Relaxed point defects in NaAl5BeLi4Mg4Zn5Te20 (P1)

Each is one defect in a periodic cell, named by the atoms that it adds and removes. Nearby atoms may have rearranged, and its site needn't be the most stable one. Unless it was free, the lattice is the bulk crystal's, which may come from another functional.

Be in place of one Te atom (Al10Be3Li8Mg8Na2Te39Zn10, charge +2), relaxed in r2SCAN:
80
Lattice="-0.015 -0.0068 12.1692 -14.1186 -0.0279 0.019 -0.0279 -14.1391 0.0095" pbc="T T T"
Al -1.445 -9.823 0.042
Mg -11.38 -8.517 0.028
Mg -2.896 -5.648 0.036
Na -14.058 -14.123 0.086
Te -7.705 -12.142 1.379
Te -9.113 -7.781 1.52
Te -10.726 -3.573 1.531
Te -6.316 -2.154 1.503
Te -3.472 -10.63 1.579
Te -5.137 -6.404 1.558
Te -0.618 -5.025 1.645
Te -2.341 -0.784 1.581
Te -11.672 -13.313 1.657
Te -13.598 -9.029 1.661
Zn -8.102 -9.919 2.497
Zn -11.312 -1.422 2.936
Li -12.837 -11.302 2.973
Zn -5.696 -4.227 2.998
Zn -1.49 -2.856 3.004
Zn -2.912 -12.789 3.05
Li -4.321 -8.476 3.123
Be -0.043 -7.041 3.06
Li -9.92 -5.641 3.14
Li -7.089 -0.068 3.076
Te -2.041 -7.626 4.398
Te -12.147 -6.613 4.424
Te -13.457 -2.06 4.441
Te -0.776 -12.185 4.49
Te -7.755 -4.743 4.503
Te -3.534 -3.644 4.519
Te -9.25 -0.83 4.547
Te -5.032 -13.334 4.575
Te -6.951 -9.457 4.794
Be -9.145 -9.213 5.769
Al -11.422 -8.785 5.834
Mg -1.518 -9.917 5.959
Al -2.681 -5.671 6.049
Mg -12.675 -4.34 5.98
Al -0.098 -0.055 6.037
Al -8.436 -2.818 6.07
Mg -4.26 -1.411 6.132
Al -5.767 -11.429 6.177
Na -7.128 -6.815 6.449
Mg -9.891 -13.219 6.514
Te -13.403 -9.287 7.495
Te -3.736 -10.57 7.565
Te -0.709 -4.921 7.571
Te -10.473 -3.616 7.553
Te -2.024 -0.76 7.646
Te -12.298 -13.5 7.705
Te -4.599 -6.26 7.661
Te -6.532 -1.953 7.702
Te -9.548 -7.925 7.792
Te -7.704 -12.139 7.873
Zn -4.191 -8.413 9.042
Li -0.059 -7.116 9.046
Li -2.843 -12.698 9.104
Zn -12.889 -11.288 9.097
Li -5.606 -4.171 9.056
Zn -1.376 -2.889 9.134
Li -11.344 -1.552 9.142
Zn -8.557 -9.94 9.236
Be -7.06 -0.07 9.232
Zn -9.969 -5.559 9.255
Te -5.038 -13.666 10.495
Te -6.39 -9.079 10.538
Te -9.095 -0.627 10.498
Te -0.786 -11.765 10.64
Te -10.66 -10.768 10.623
Te -12.059 -6.333 10.642
Te -7.761 -5.067 10.555
Te -3.52 -3.455 10.622
Te -13.421 -2.372 10.629
Te -2.183 -7.851 10.664
Mg -5.525 -11.374 12
Al -9.831 -12.808 12.117
Al -7.122 -7.057 12.124
Mg -8.537 -2.867 12.13
Al -4.315 -1.488 12.145
Al -12.766 -4.302 12.176

Be in place of one Te atom (Al10Be3Li8Mg8Na2Te39Zn10, charge +4), loosely relaxed in r2SCAN:
80
Lattice="-0.015 -0.0068 12.1692 -14.1186 -0.0279 0.019 -0.0279 -14.1391 0.0095" pbc="T T T"
Mg -11.4 -8.587 0.041
Mg -2.902 -5.723 0.05
Al -4.363 -1.552 0.02
Te -7.724 -12.102 1.462
Te -3.45 -10.724 1.458
Te -9.159 -7.833 1.543
Te -5.144 -6.525 1.517
Te -10.773 -3.624 1.481
Te -11.695 -13.351 1.585
Te -13.663 -9.03 1.617
Te -6.376 -2.258 1.559
Te -2.371 -0.823 1.564
Te -0.65 -5.061 1.656
Zn -7.972 -9.841 2.618
Li -13.017 -11.388 2.818
Zn -11.415 -1.473 2.847
Zn -2.921 -12.817 3.03
Li -4.275 -8.638 3.02
Be -0.118 -7.081 3.047
Zn -5.71 -4.392 2.953
Zn -1.545 -2.88 2.983
Li -7.088 -0.09 3.05
Li -9.891 -5.657 3.081
Te -2.083 -7.689 4.38
Te -12.171 -6.497 4.396
Te -13.522 -2.07 4.422
Te -9.267 -1.029 4.432
Te -5.05 -13.319 4.545
Te -0.814 -12.19 4.507
Te -3.627 -3.676 4.478
Te -7.692 -5.14 4.624
Te -6.477 -9.257 4.655
Be -7.013 -7.239 5.927
Al -2.907 -5.748 5.945
Mg -1.502 -9.917 5.978
Mg -12.914 -4.292 6.045
Al -8.508 -2.938 5.983
Al -0.13 -0.065 6.03
Al -5.672 -11.342 6.116
Mg -4.312 -1.406 6.089
Al -11.483 -7.999 6.35
Mg -9.789 -13.512 6.558
Te -5.046 -6.557 7.377
Te -13.263 -9.364 7.505
Te -9.127 -7.894 7.482
Te -10.552 -3.698 7.547
Te -3.666 -10.65 7.629
Te -0.982 -5.058 7.572
Te -2.063 -0.813 7.616
Te -12.268 -13.566 7.656
Te -7.647 -12.18 7.748
Na -7.698 -5.158 7.721
Te -6.589 -2.097 7.66
Zn -4.319 -8.524 9.029
Li -0.147 -7.226 9.012
Zn -8.518 -10.017 9.101
Zn -1.427 -2.922 9.101
Li -2.825 -12.8 9.152
Zn -12.737 -11.413 9.153
Li -5.474 -4.291 9.187
Li -11.343 -1.572 9.161
Be -7.057 -0.109 9.178
Zn -10.099 -5.601 9.374
Te -5.07 -13.772 10.495
Te -6.454 -9.156 10.538
Te -9.09 -0.597 10.465
Te -0.727 -11.777 10.569
Te -10.584 -10.746 10.581
Te -2.284 -7.863 10.572
Te -12.168 -6.448 10.624
Te -13.433 -2.47 10.554
Te -7.849 -5.096 10.67
Te -3.485 -3.504 10.686
Mg -5.573 -11.472 11.987
Al -9.793 -12.782 12.125
Al -1.49 -9.849 12.109
Al -7.173 -7.161 12.147
Al -12.823 -4.373 12.145
Mg -8.6 -2.8 12.137
Na -14.078 -0.07 12.163

Be in place of one Te atom (Al10Be3Li8Mg8Na2Te39Zn10, charge -2), relaxed in r2SCAN:
80
Lattice="-0.015 -0.0068 12.1692 -14.1186 -0.0279 0.019 -0.0279 -14.1391 0.0095" pbc="T T T"
Al -4.246 -1.446 0.021
Mg -11.336 -8.512 0.076
Mg -2.842 -5.609 0.059
Al -12.72 -4.324 0.056
Na -14.075 -0.033 0.136
Al -9.902 -12.918 0.159
Te -7.843 -12.052 1.55
Te -3.449 -10.647 1.499
Te -5.125 -6.384 1.524
Te -10.681 -3.613 1.546
Te -6.321 -2.184 1.461
Te -9.06 -7.863 1.575
Te -13.589 -9.087 1.656
Te -0.594 -5.049 1.668
Te -2.343 -0.844 1.698
Te -11.736 -13.649 1.835
Li -12.757 -11.401 2.998
Be -14.122 -7.095 3.044
Zn -5.737 -4.237 3.019
Zn -2.879 -12.775 3.068
Zn -8.467 -9.993 3.099
Li -4.255 -8.534 3.061
Li -9.84 -5.698 3.069
Li -7.053 -0.072 3.059
Zn -1.153 -2.81 3.499
Zn -11.428 -1.851 3.577
Te -2.007 -7.595 4.411
Te -12.101 -6.577 4.402
Be -13.566 -1.734 4.387
Te -0.807 -12.058 4.519
Te -3.578 -3.633 4.509
Te -4.981 -13.396 4.628
Te -10.629 -10.543 4.558
Te -6.368 -9.44 4.553
Te -7.762 -4.739 4.58
Te -9.151 -0.824 4.628
Mg -12.588 -3.922 5.38
Al -14.124 -0.126 5.919
Mg -1.498 -9.855 6.015
Al -2.658 -5.596 6.024
Al -5.701 -11.37 6.124
Al -11.425 -8.54 6.067
Mg -10.007 -12.78 6.156
Na -6.996 -7.08 6.215
Al -8.419 -2.783 6.165
Mg -4.193 -1.432 6.212
Te -0.557 -4.686 7.288
Te -10.544 -3.638 7.475
Te -3.685 -10.592 7.637
Te -13.42 -9.186 7.631
Te -12.23 -13.42 7.668
Te -9.448 -7.932 7.709
Te -4.566 -6.235 7.662
Te -1.983 -0.638 7.683
Te -7.708 -12.125 7.79
Te -6.493 -1.968 7.805
Zn -4.202 -8.417 9.042
Li -0.088 -6.878 8.971
Zn -1.308 -2.802 9.049
Zn -12.798 -11.309 9.115
Zn -10.044 -5.719 9.091
Li -11.321 -1.501 9.074
Be -7.115 -14.151 9.239
Li -2.854 -12.686 9.219
Zn -8.612 -9.991 9.198
Li -5.609 -4.207 9.159
Te -6.419 -9.094 10.531
Te -7.849 -5.135 10.52
Te -9.105 -0.609 10.543
Te -5.097 -13.61 10.58
Te -2.175 -7.816 10.643
Te -3.444 -3.412 10.616
Te -13.371 -2.394 10.639
Te -0.722 -11.778 10.654
Te -10.646 -10.823 10.736
Te -12.08 -6.356 10.657
Mg -5.683 -11.352 12.127
Al -7.153 -7.088 12.14
Mg -8.561 -2.903 12.095
Al -1.432 -9.825 12.175

Be in place of one Te atom (Al10Be3Li8Mg8Na2Te39Zn10, charge -4), loosely relaxed in r2SCAN:
80
Lattice="-0.015 -0.0068 12.1692 -14.1186 -0.0279 0.019 -0.0279 -14.1391 0.0095" pbc="T T T"
Al -1.375 -9.852 0.026
Al -7.114 -7.062 0.015
Al -12.719 -4.334 0.036
Al -4.31 -1.378 0.019
Mg -11.305 -8.495 0.101
Mg -2.817 -5.597 0.111
Na -14.061 -0.137 0.321
Te -7.738 -12.005 1.487
Te -3.399 -10.674 1.514
Te -10.682 -3.566 1.466
Te -6.373 -2.162 1.462
Te -11.583 -13.449 1.602
Te -9.051 -7.819 1.626
Te -5.11 -6.377 1.58
Te -13.558 -9.085 1.683
Te -0.56 -5.057 1.674
Te -2.42 -0.9 1.708
Li -12.764 -11.443 3.002
Li -4.214 -8.55 3.049
Zn -2.803 -12.822 3.079
Zn -8.444 -10.006 3.069
Be -14.1 -7.078 3.077
Li -9.969 -5.61 3.095
Zn -5.743 -4.194 3.055
Li -7.073 -0.041 3.073
Zn -11.598 -1.593 3.269
Zn -1.027 -2.749 3.636
Te -2.019 -7.595 4.429
Be -13.387 -1.849 4.4
Te -10.604 -10.556 4.533
Te -6.326 -9.468 4.52
Te -12.161 -6.521 4.518
Te -7.83 -4.677 4.537
Te -3.565 -3.662 4.538
Te -4.956 -13.4 4.623
Te -0.779 -12.137 4.578
Te -9.2 -0.787 4.577
Mg -12.91 -3.804 5.697
Al -14.09 -0.411 5.9
Mg -1.486 -9.893 5.964
Al -11.438 -8.547 6.023
Na -7.033 -7.059 6.036
Mg -10.036 -12.804 6.14
Al -5.669 -11.383 6.114
Al -2.732 -5.641 6.091
Al -8.511 -2.737 6.137
Mg -4.194 -1.453 6.201
Te -3.664 -10.593 7.644
Te -13.411 -9.247 7.608
Te -9.423 -7.871 7.615
Te -4.702 -6.307 7.647
Te -0.734 -4.92 7.583
Te -10.541 -3.635 7.564
Te -12.226 -13.459 7.675
Te -7.705 -12.089 7.735
Te -6.522 -1.964 7.748
Te -2.004 -0.725 7.712
Zn -12.764 -11.355 9.099
Zn -8.562 -9.897 9.083
Zn -4.212 -8.428 9.068
Li -0.077 -7.068 9.1
Zn -9.985 -5.703 9.096
Li -5.631 -4.205 9.123
Zn -1.416 -2.878 9.132
Li -11.34 -1.493 9.118
Be -7.103 -14.126 9.156
Li -2.784 -12.715 9.203
Te -5.099 -13.58 10.496
Te -6.418 -9.075 10.546
Te -7.809 -5.141 10.548
Te -9.055 -0.556 10.478
Te -10.569 -10.684 10.622
Te -13.431 -2.405 10.646
Te -0.656 -11.83 10.705
Te -2.199 -7.845 10.7
Te -12.04 -6.375 10.651
Te -3.546 -3.431 10.68
Mg -8.575 -2.866 12.048
Mg -5.593 -11.335 12.08
Al -9.793 -12.752 12.159

Be in place of one Te atom (Al10Be3Li8Mg8Na2Te39Zn10, charge +3, atomic moments summing to 0.4 μB), relaxed in r2SCAN:
80
Lattice="-0.015 -0.0068 12.1692 -14.1186 -0.0279 0.019 -0.0279 -14.1391 0.0095" pbc="T T T"
Mg -11.405 -8.596 0.045
Mg -2.902 -5.721 0.032
Al -4.361 -1.565 0.008
Na -14.042 -0.081 0.028
Te -7.729 -12.099 1.472
Te -3.466 -10.725 1.483
Te -9.145 -7.832 1.536
Te -5.132 -6.515 1.521
Te -10.764 -3.619 1.483
Te -6.378 -2.278 1.543
Te -11.683 -13.326 1.6
Te -13.682 -9.034 1.605
Te -0.649 -5.059 1.612
Te -2.379 -0.827 1.561
Zn -7.966 -9.83 2.628
Zn -11.416 -1.466 2.845
Li -12.978 -11.345 2.865
Zn -2.924 -12.824 3.037
Li -4.289 -8.632 3.044
Be -0.115 -7.061 3.033
Zn -5.706 -4.395 2.974
Zn -1.525 -2.892 2.961
Li -7.073 -0.103 3.043
Li -9.913 -5.672 3.098
Te -12.183 -6.549 4.318
Te -2.091 -7.684 4.368
Te -13.515 -2.081 4.42
Te -9.262 -1.011 4.427
Te -0.818 -12.194 4.498
Te -3.606 -3.673 4.477
Te -5.053 -13.325 4.554
Te -7.689 -5.139 4.633
Te -6.483 -9.253 4.675
Mg -1.495 -9.907 5.983
Be -7.017 -7.235 5.988
Al -2.887 -5.751 5.952
Mg -12.846 -4.382 5.964
Al -8.525 -2.935 5.978
Al -0.118 -0.067 6.021
Al -5.683 -11.346 6.126
Mg -4.302 -1.414 6.096
Mg -9.805 -13.491 6.551
Al -11.743 -7.435 6.764
Te -5.026 -6.539 7.396
Te -13.302 -9.399 7.457
Te -9.089 -7.887 7.47
Te -0.937 -5.074 7.55
Te -10.53 -3.728 7.53
Te -3.671 -10.654 7.624
Te -2.049 -0.819 7.615
Te -12.274 -13.563 7.664
Na -7.685 -5.128 7.719
Te -6.588 -2.089 7.654
Te -7.661 -12.173 7.757
Zn -4.319 -8.529 9.032
Li -0.138 -7.292 8.994
Zn -12.792 -11.361 9.128
Zn -8.51 -9.965 9.096
Zn -1.391 -2.945 9.077
Li -11.331 -1.597 9.133
Li -2.822 -12.801 9.161
Zn -10.059 -5.884 9.178
Li -5.51 -4.287 9.225
Be -7.068 -0.104 9.172
Te -5.075 -13.773 10.495
Te -9.096 -0.597 10.472
Te -0.732 -11.815 10.605
Te -10.591 -10.74 10.56
Te -6.437 -9.17 10.558
Te -2.287 -7.876 10.576
Te -12.144 -6.474 10.609
Te -13.418 -2.47 10.554
Te -7.892 -5.127 10.651
Te -3.473 -3.503 10.658
Mg -5.573 -11.479 12.002
Al -9.797 -12.762 12.115
Al -1.501 -9.868 12.112
Al -7.158 -7.148 12.138
Al -12.787 -4.392 12.121
Mg -8.603 -2.833 12.111

Be in place of one Te atom (Al10Be3Li8Mg8Na2Te39Zn10, charge +1, atomic moments summing to 0.4 μB), loosely relaxed in r2SCAN:
80
Lattice="-0.015 -0.0068 12.1692 -14.1186 -0.0279 0.019 -0.0279 -14.1391 0.0095" pbc="T T T"
Al -1.452 -9.821 0.03
Mg -11.361 -8.54 0.021
Na -14.031 -14.136 0.088
Mg -2.892 -5.651 0.058
Te -7.698 -12.169 1.393
Te -9.103 -7.798 1.532
Te -6.301 -2.156 1.481
Te -3.466 -10.632 1.589
Te -13.608 -9.012 1.646
Te -5.142 -6.407 1.582
Te -0.606 -4.999 1.641
Te -10.713 -3.533 1.566
Te -2.32 -0.791 1.591
Te -11.675 -13.29 1.685
Zn -8.097 -9.941 2.508
Li -12.834 -11.26 2.994
Zn -5.694 -4.207 3.001
Zn -1.459 -2.839 3.042
Zn -11.222 -1.359 3.022
Zn -2.916 -12.799 3.063
Be -0.042 -7.022 3.055
Li -9.926 -5.635 3.145
Li -7.146 -0.114 3.122
Li -4.382 -8.511 3.17
Te -2.051 -7.619 4.387
Te -12.157 -6.61 4.43
Te -0.78 -12.173 4.495
Te -7.803 -4.575 4.479
Te -3.53 -3.64 4.528
Te -13.432 -2.043 4.468
Te -5.027 -13.372 4.587
Te -9.309 -0.607 4.703
Te -7.012 -9.538 4.821
Be -9.28 -9.719 5.754
Al -11.412 -8.81 5.826
Mg -1.517 -9.901 5.964
Mg -12.692 -4.344 5.989
Al -2.72 -5.684 6.056
Al -8.48 -2.675 6.101
Al -0.041 -0.015 6.066
Mg -9.988 -12.328 6.173
Al -5.788 -11.471 6.209
Mg -4.244 -1.415 6.168
Na -7.253 -6.823 6.267
Te -13.408 -9.282 7.502
Te -12.165 -13.43 7.608
Te -3.73 -10.575 7.555
Te -4.699 -6.315 7.584
Te -0.74 -4.944 7.578
Te -10.472 -3.659 7.552
Te -6.515 -1.983 7.737
Te -1.983 -0.749 7.66
Te -9.516 -8.076 7.751
Te -7.671 -12.223 7.922
Zn -4.216 -8.419 9.028
Li -2.831 -12.689 9.106
Zn -12.892 -11.337 9.06
Li -0.04 -7.125 9.068
Li -5.614 -4.226 9.069
Zn -1.357 -2.889 9.139
Li -11.288 -1.507 9.065
Zn -8.516 -10.031 9.245
Zn -9.965 -5.7 9.157
Be -7.039 -0.1 9.259
Te -5.01 -13.671 10.513
Te -7.792 -5.122 10.541
Te -9.081 -0.655 10.527
Te -0.778 -11.773 10.646
Te -10.658 -10.8 10.633
Te -6.372 -9.109 10.566
Te -3.506 -3.467 10.62
Te -13.374 -2.363 10.596
Te -2.203 -7.843 10.654
Te -12.044 -6.333 10.659
Mg -5.52 -11.395 12.022
Al -9.829 -12.827 12.132
Al -7.116 -7.082 12.129
Mg -8.53 -2.904 12.124
Al -4.29 -1.49 12.147
Al -12.729 -4.274 12.18

Be in place of one Te atom (Al10Be3Li8Mg8Na2Te39Zn10, charge -3, atomic moments summing to 0.4 μB), loosely relaxed in r2SCAN:
80
Lattice="-0.015 -0.0068 12.1692 -14.1186 -0.0279 0.019 -0.0279 -14.1391 0.0095" pbc="T T T"
Al -1.387 -9.842 0.02
Al -12.719 -4.327 0.044
Al -4.27 -1.42 0.03
Al -9.832 -12.803 0.061
Mg -11.32 -8.497 0.09
Mg -2.84 -5.611 0.079
Na -14.07 -0.083 0.226
Te -7.779 -12.015 1.514
Te -3.407 -10.676 1.515
Te -5.128 -6.375 1.547
Te -10.677 -3.591 1.495
Te -6.344 -2.165 1.47
Te -9.058 -7.834 1.602
Te -11.639 -13.539 1.69
Te -13.566 -9.092 1.675
Te -0.582 -5.07 1.662
Te -2.372 -0.896 1.717
Li -12.747 -11.43 3.002
Li -4.233 -8.545 3.042
Zn -5.75 -4.214 3.038
Zn -2.823 -12.819 3.083
Zn -8.445 -9.991 3.08
Be -14.113 -7.094 3.064
Li -9.914 -5.65 3.078
Li -7.068 -0.041 3.069
Zn -11.529 -1.734 3.412
Zn -1.08 -2.88 3.586
Te -2.014 -7.609 4.42
Be -13.503 -1.768 4.365
Te -10.611 -10.531 4.548
Te -6.337 -9.451 4.535
Te -12.144 -6.522 4.467
Te -3.579 -3.669 4.533
Te -4.962 -13.4 4.624
Te -0.775 -12.126 4.561
Te -7.814 -4.69 4.552
Te -9.191 -0.793 4.59
Mg -12.796 -3.834 5.543
Al -14.101 -0.287 5.944
Mg -1.486 -9.893 5.987
Al -11.432 -8.524 6.046
Mg -10.02 -12.783 6.147
Al -5.677 -11.376 6.117
Na -7.024 -7.053 6.102
Al -2.704 -5.64 6.07
Al -8.478 -2.74 6.144
Mg -4.19 -1.446 6.204
Te -0.657 -4.825 7.457
Te -10.562 -3.617 7.512
Te -3.667 -10.601 7.644
Te -13.414 -9.219 7.615
Te -12.218 -13.444 7.682
Te -9.434 -7.883 7.658
Te -4.647 -6.286 7.661
Te -2.001 -0.688 7.715
Te -7.698 -12.104 7.759
Te -6.511 -1.961 7.767
Li -0.087 -6.989 9.045
Zn -12.769 -11.327 9.104
Zn -8.579 -9.931 9.126
Zn -4.208 -8.434 9.06
Zn -10.025 -5.691 9.088
Li -5.626 -4.202 9.129
Zn -1.371 -2.855 9.094
Li -11.325 -1.491 9.116
Be -7.097 -14.135 9.199
Li -2.811 -12.701 9.224
Te -6.418 -9.082 10.54
Te -7.835 -5.124 10.527
Te -9.069 -0.567 10.506
Te -5.086 -13.596 10.553
Te -3.502 -3.427 10.648
Te -13.409 -2.403 10.641
Te -0.673 -11.804 10.678
Te -10.6 -10.732 10.663
Te -2.188 -7.84 10.676
Te -12.062 -6.362 10.651
Mg -5.626 -11.337 12.108
Mg -8.563 -2.869 12.068
Al -7.151 -7.072 12.154

Be in place of one Na atom (Al10Be3Li8Mg8NaTe40Zn10, charge +1), relaxed in r2SCAN:
80
Lattice="-0.015 -0.0068 12.1692 -14.1186 -0.0279 0.019 -0.0279 -14.1391 0.0095" pbc="T T T"
Mg -2.828 -5.729 0.011
Be -14.061 -0.04 0.032
Al -1.401 -9.988 0.094
Mg -11.347 -8.398 0.058
Al -12.71 -4.136 0.089
Te -12.077 -13.509 1.387
Te -2.006 -0.687 1.424
Te -7.992 -12.068 1.519
Te -3.471 -10.707 1.546
Te -5.078 -6.388 1.547
Te -6.134 -2.091 1.492
Te -9.072 -7.818 1.579
Te -10.643 -3.507 1.566
Te -13.584 -9.05 1.659
Te -0.571 -5.009 1.659
Li -12.728 -11.327 2.986
Zn -5.65 -4.214 2.99
Zn -1.398 -2.815 2.999
Zn -11.311 -1.369 2.959
Li -7.093 -0.031 3.035
Zn -2.835 -12.792 3.058
Zn -8.484 -9.962 3.067
Li -4.228 -8.532 3.081
Be -14.112 -7.086 3.124
Li -9.858 -5.66 3.123
Te -1.983 -7.586 4.449
Te -4.95 -13.423 4.54
Te -0.728 -12.141 4.51
Te -6.358 -9.467 4.499
Te -12.104 -6.597 4.499
Te -7.725 -4.656 4.511
Te -3.468 -3.609 4.51
Te -13.429 -2.04 4.497
Te -9.276 -0.732 4.542
Te -10.624 -10.538 4.56
Mg -1.479 -9.885 6.009
Mg -12.646 -4.311 6.031
Al -0.071 -14.13 6.085
Al -5.653 -11.379 6.063
Al -11.436 -8.597 6.135
Na -7.039 -7.069 6.093
Al -2.661 -5.631 6.105
Al -8.476 -2.733 6.066
Mg -9.945 -12.703 6.163
Mg -4.249 -1.427 6.157
Te -3.655 -10.621 7.607
Te -4.637 -6.281 7.642
Te -10.459 -3.602 7.598
Te -12.165 -13.515 7.658
Te -13.439 -9.305 7.69
Te -9.443 -7.877 7.708
Te -0.681 -4.867 7.656
Te -6.542 -1.934 7.711
Te -2.004 -0.703 7.657
Te -7.654 -12.098 7.758
Zn -4.213 -8.459 9.028
Zn -8.542 -9.927 9.134
Li -5.657 -4.197 9.078
Be -7.087 -14.128 9.176
Li -2.805 -12.699 9.203
Zn -12.798 -11.429 9.153
Li -0.065 -7.083 9.155
Zn -9.95 -5.701 9.174
Zn -1.352 -2.782 9.17
Li -11.308 -1.506 9.175
Te -5.057 -13.596 10.535
Te -9.062 -0.588 10.506
Te -10.651 -10.709 10.627
Te -6.404 -9.103 10.56
Te -7.799 -5.092 10.6
Te -3.471 -3.476 10.605
Te -2.159 -8.024 10.675
Te -12.087 -6.158 10.685
Te -0.625 -12.119 10.833
Te -13.489 -2.051 10.814
Al -9.959 -12.809 12.105
Mg -5.747 -11.392 12.148
Mg -8.419 -2.815 12.134
Al -4.168 -1.433 12.079
Al -7.122 -7.084 12.172

Al in place of one Te atom (Al11Be2Li8Mg8Na2Te39Zn10, charge +1), relaxed in r2SCAN:
80
Lattice="-0.015 -0.0068 12.1692 -14.1186 -0.0279 0.019 -0.0279 -14.1391 0.0095" pbc="T T T"
Al -1.39 -9.823 0.03
Al -4.336 -1.471 0.029
Na -0.091 -14.119 0.083
Mg -11.323 -8.452 0.075
Mg -2.904 -5.638 0.087
Te -11.726 -13.336 1.47
Te -7.771 -12.004 1.508
Te -3.36 -10.72 1.541
Te -10.715 -3.576 1.473
Te -6.4 -2.164 1.495
Te -9.062 -7.829 1.576
Te -5.139 -6.431 1.565
Te -13.559 -9.057 1.662
Te -0.613 -5.03 1.677
Te -2.368 -0.91 1.67
Zn -10.746 -1.255 2.599
Zn -5.913 -4.305 2.945
Li -12.723 -11.316 3.048
Li -4.235 -8.6 3.033
Be -0.033 -7.079 3.038
Li -9.891 -5.661 3.03
Zn -2.843 -12.854 3.104
Zn -8.401 -9.956 3.058
Li -7.091 -0.016 3.067
Zn -1.481 -2.938 3.221
Te -1.988 -7.672 4.395
Te -12.057 -6.671 4.374
Te -3.78 -3.728 4.449
Te -0.682 -12.266 4.537
Te -10.546 -10.601 4.522
Te -6.335 -9.412 4.54
Te -4.983 -13.381 4.577
Te -7.892 -4.779 4.562
Te -9.255 -0.781 4.647
Al -0.279 -2.315 5.265
Al -2.789 -5.686 5.907
Mg -1.43 -9.972 5.976
Al -11.337 -8.639 6.024
Al -5.655 -11.345 6.084
Al -8.456 -2.815 6.106
Mg -4.304 -1.457 6.099
Mg -9.937 -12.7 6.215
Na -6.915 -7.042 6.182
Al -14.008 -0.047 6.27
Mg -12.277 -5.133 6.576
Te -0.751 -4.421 7.162
Te -3.632 -10.599 7.595
Te -13.395 -9.113 7.574
Te -9.399 -7.857 7.64
Te -4.522 -6.255 7.704
Te -10.43 -3.544 7.723
Te -6.537 -1.953 7.717
Te -2.127 -0.638 7.662
Te -12.12 -13.324 7.818
Te -7.632 -12.095 7.764
Zn -4.173 -8.467 9.037
Zn -8.498 -9.903 9.099
Li -0.191 -6.922 9.064
Li -5.666 -4.195 9.053
Be -7.066 -14.128 9.184
Li -2.855 -12.622 9.245
Zn -12.762 -11.139 9.16
Zn -9.934 -5.748 9.199
Zn -1.502 -2.659 9.236
Li -11.322 -1.397 9.212
Te -6.363 -9.109 10.526
Te -9.037 -0.542 10.494
Te -5.062 -13.635 10.563
Te -0.677 -11.728 10.623
Te -10.547 -10.64 10.627
Te -12.109 -6.294 10.626
Te -7.776 -5.158 10.559
Te -3.575 -3.461 10.647
Te -13.446 -2.336 10.6
Te -2.199 -7.829 10.693
Mg -8.524 -2.875 12.003
Al -9.749 -12.709 12.116
Mg -5.584 -11.361 12.114
Al -7.119 -7.135 12.154
Al -12.824 -4.267 12.165

Al in place of one Te atom (Al11Be2Li8Mg8Na2Te39Zn10, charge +3), loosely relaxed in r2SCAN:
80
Lattice="-0.015 -0.0068 12.1692 -14.1186 -0.0279 0.019 -0.0279 -14.1391 0.0095" pbc="T T T"
Mg -2.988 -5.609 0.011
Al -4.37 -1.476 0.022
Mg -11.284 -8.477 0.059
Te -3.361 -10.753 1.446
Te -11.841 -13.333 1.489
Te -7.82 -12.016 1.504
Te -10.713 -3.532 1.54
Te -6.35 -2.199 1.532
Te -13.61 -9.111 1.586
Te -9.104 -7.798 1.627
Te -5.123 -6.434 1.585
Te -0.636 -4.98 1.559
Te -2.337 -0.807 1.574
Be -13.734 -6.95 2.531
Li -4.388 -8.723 2.912
Zn -11.25 -1.315 2.867
Zn -8.428 -9.963 3.02
Li -9.757 -5.548 3.049
Zn -5.751 -4.279 3.006
Zn -1.497 -2.826 3.041
Li -7.131 -0.045 3.019
Zn -2.939 -12.85 3.114
Li -12.798 -11.348 3.076
Te -13.434 -2.026 4.375
Te -10.624 -10.536 4.463
Te -6.366 -9.488 4.523
Te -12.34 -6.543 4.511
Te -3.507 -3.734 4.496
Te -9.278 -0.775 4.541
Te -5.028 -13.46 4.575
Te -0.832 -12.143 4.596
Te -7.753 -4.715 4.596
Al -0.565 -7.097 5.871
Al -11.324 -8.623 6.023
Al -0.069 -0.07 5.986
Mg -9.938 -12.708 6.078
Al -5.756 -11.439 6.063
Na -7.056 -7.131 6.098
Al -2.691 -5.668 6.109
Mg -12.639 -4.071 6.073
Al -8.459 -2.735 6.08
Mg -4.279 -1.493 6.14
Mg -1.271 -11.106 7.147
Te -13.547 -9.016 7.424
Te -12.192 -13.464 7.563
Te -4.666 -6.313 7.591
Te -0.687 -4.78 7.646
Te -10.435 -3.606 7.614
Te -2.006 -0.748 7.623
Te -7.735 -12.141 7.75
Te -3.88 -10.66 7.715
Te -9.468 -7.875 7.67
Te -6.549 -1.939 7.722
Li -5.678 -4.208 9.016
Zn -8.524 -9.946 9.051
Zn -4.31 -8.424 9.054
Li -11.279 -1.473 9.1
Li -3.089 -12.853 9.174
Li -0.076 -6.96 9.233
Zn -9.951 -5.713 9.173
Be -7.119 -0.022 9.185
Zn -12.612 -11.606 9.326
Zn -1.393 -2.693 9.344
Te -0.852 -11.624 10.288
Te -9.107 -0.589 10.508
Te -5.173 -13.658 10.602
Te -10.564 -10.713 10.637
Te -6.467 -9.076 10.552
Te -2.268 -7.776 10.61
Te -7.794 -5.115 10.558
Te -3.574 -3.416 10.603
Te -13.35 -2.266 10.649
Te -12.034 -6.299 10.685
Na -0.153 -13.949 12.058
Mg -5.668 -11.344 12.084
Al -1.498 -9.766 12.07
Mg -8.532 -2.866 12.072
Al -9.813 -12.805 12.179
Al -7.172 -7.075 12.178
Al -12.705 -4.233 12.15
